Relaxed structures: Fm-3m Co2MnSn(111) on Fddd TiSi2(010)

4 cells of Co2MnSn(111) on 3 of TiSi2(010), with [1-10] along [30-1]; the film is strained by +1.4% and −1.4% in the plane and +0.0% along its normal. The learned potential PET-MAD placed the film on the substrate, for up to three pairs of terminations. DFT then relaxed up to 6 Å on each side of the interface, with the rest of the substrate held and the rest of the film rigid, and the same atoms of each slab alone.

The interface (32 Co, 16 Mn, 36 Si, 16 Sn and 18 Ti atoms), relaxed in r2SCAN+rVV10:
118
Lattice="7.1659 4.2541 0 -7.1659 4.2541 0 0 0 38.4" pbc="T T F"
Si -1.204 2.115 6.66
Si -3.593 6.37 6.66
Si 1.184 6.37 6.66
Ti -7.161 4.252 7.194
Ti -2.383 4.252 7.194
Ti 2.394 4.252 7.194
Si -3.583 2.13 7.936
Si 1.194 2.13 7.936
Si -1.194 6.384 7.936
Si -4.775 4.255 8.339
Si 0.002 4.255 8.339
Si 4.779 4.255 8.339
Ti -1.197 2.128 9.267
Ti 3.581 2.128 9.267
Ti 1.192 6.383 9.267
Si -0.001 0.001 9.95
Si -2.389 4.255 9.95
Si 2.388 4.255 9.95
Si 1.191 2.126 10.508
Si -1.198 6.38 10.508
Si 3.579 6.38 10.508
Ti -4.777 4.255 11.241
Ti 0 4.255 11.241
Ti 4.777 4.255 11.241
Si -1.194 2.127 11.965
Si 3.583 2.127 11.965
Si 1.194 6.381 11.965
Si 0 0 12.586
Si -2.389 4.254 12.586
Si 2.389 4.254 12.586
Ti -3.575 2.138 13.312
Ti -1.197 6.378 13.326
Ti 1.189 2.119 13.393
Si 4.771 4.249 14.016
Si -4.747 4.26 14.04
Si -0.025 4.251 14.051
Si 1.207 6.384 14.454
Si -1.202 2.143 14.645
Si -3.597 6.366 14.654
Ti 0.006 0.026 15.309
Ti -2.376 4.261 15.453
Ti 2.393 4.264 15.457
Si 3.726 6.292 15.98
Si -1.191 6.407 16.035
Si 1.009 2.265 16.177
Si 4.824 4.241 16.684
Si -0.118 4.286 17.048
Ti 1.274 6.453 16.981
Ti -3.628 6.294 17.328
Si -5.978 4.68 17.661
Ti -1.212 2.092 17.759
Si -3.818 3.644 17.751
Si 2.586 4.459 18.276
Si -1.055 6.68 18.459
Co 1.3 2.459 18.732
Co -2.054 4.531 18.737
Co 4.871 4.372 18.944
Co 1.389 6.761 19.087
Mn 0.21 4.542 19.66
Mn 0.082 0.27 19.807
Mn -3.372 2.291 19.758
Mn 3.772 2.371 19.862
Co -4.592 4.494 20.294
Co -1.013 2.385 20.392
Co 2.557 4.504 20.554
Co -0.987 6.625 20.661
Sn 1.372 2.354 21.406
Sn -2.204 4.471 21.399
Sn 4.969 4.523 21.507
Sn 1.418 6.639 21.577
Co 0.205 0.252 22.307
Co -3.35 2.378 22.305
Co 3.791 2.359 22.313
Co 0.205 4.496 22.269
Mn -4.551 4.513 23.146
Mn -0.967 2.382 23.155
Mn 2.6 4.482 23.179
Mn -0.983 6.615 23.205
Co 1.419 2.366 24
Co -2.164 4.493 23.997
Co 5.003 4.499 24.04
Co 1.422 6.627 24.064
Sn 0.245 0.242 24.885
Sn -3.338 2.369 24.885
Sn 3.828 2.369 24.885
Sn 0.245 4.496 24.885
Co -0.949 2.369 25.742
Co -4.532 4.496 25.742
Co 2.634 4.496 25.742
Co -0.949 6.623 25.742
Mn 1.44 2.369 26.599
Mn -2.143 4.496 26.599
Mn 5.022 4.496 26.599
Mn 1.44 6.623 26.599
Co 0.245 0.242 27.456
Co -3.338 2.369 27.456
Co 3.828 2.369 27.456
Co 0.245 4.496 27.456
Sn -0.949 2.369 28.313
Sn -4.532 4.496 28.313
Sn 2.634 4.496 28.313
Sn -0.949 6.623 28.313
Co 1.44 2.369 29.17
Co -2.143 4.496 29.17
Co 5.022 4.496 29.17
Co 1.44 6.623 29.17
Mn 0.245 0.242 30.027
Mn -3.338 2.369 30.027
Mn 3.828 2.369 30.027
Mn 0.245 4.496 30.027
Co -0.949 2.369 30.884
Co -4.532 4.496 30.884
Co 2.634 4.496 30.884
Co -0.949 6.623 30.884
Sn 1.44 2.369 31.741
Sn -2.143 4.496 31.741
Sn 5.022 4.496 31.741
Sn 1.44 6.623 31.741

The strained slab of Fm-3m Co2MnSn(111) alone (32 Co, 16 Mn and 16 Sn atoms), relaxed in r2SCAN+rVV10:
64
Lattice="7.1659 4.2541 0 -7.1659 4.2541 0 0 0 25.92" pbc="T T F"
Co 1.246 2.317 6.62
Co -2.337 4.444 6.62
Co 4.829 4.444 6.62
Co 1.246 6.571 6.62
Mn 0.086 0.192 7.464
Mn -3.497 2.319 7.464
Mn 3.669 2.319 7.464
Mn 0.086 4.446 7.464
Co -1.079 2.325 8.015
Co -4.662 4.452 8.015
Co 2.504 4.452 8.015
Co -1.079 6.579 8.015
Sn 1.316 2.312 9.14
Sn -2.267 4.439 9.14
Sn 4.899 4.439 9.14
Sn 1.316 6.566 9.14
Co 0.14 0.18 9.96
Co -3.443 2.307 9.96
Co 3.723 2.307 9.96
Co 0.14 4.434 9.96
Mn -1.049 2.308 10.804
Mn -4.632 4.435 10.804
Mn 2.534 4.435 10.804
Mn -1.049 6.562 10.804
Co 1.344 2.308 11.672
Co -2.239 4.435 11.672
Co 4.927 4.435 11.672
Co 1.344 6.562 11.672
Sn 0.173 0.181 12.531
Sn -3.41 2.308 12.531
Sn 3.755 2.308 12.531
Sn 0.173 4.435 12.531
Co -1.022 2.308 13.388
Co -4.605 4.435 13.388
Co 2.561 4.435 13.388
Co -1.022 6.562 13.388
Mn 1.367 2.308 14.245
Mn -2.216 4.435 14.245
Mn 4.95 4.435 14.245
Mn 1.367 6.562 14.245
Co 0.173 0.181 15.102
Co -3.41 2.308 15.102
Co 3.755 2.308 15.102
Co 0.173 4.435 15.102
Sn -1.022 2.308 15.96
Sn -4.605 4.435 15.96
Sn 2.561 4.435 15.96
Sn -1.022 6.562 15.96
Co 1.367 2.308 16.817
Co -2.216 4.435 16.817
Co 4.95 4.435 16.817
Co 1.367 6.562 16.817
Mn 0.173 0.181 17.674
Mn -3.41 2.308 17.674
Mn 3.755 2.308 17.674
Mn 0.173 4.435 17.674
Co -1.022 2.308 18.53
Co -4.605 4.435 18.53
Co 2.561 4.435 18.53
Co -1.022 6.562 18.53
Sn 1.367 2.308 19.387
Sn -2.216 4.435 19.387
Sn 4.95 4.435 19.387
Sn 1.367 6.562 19.387
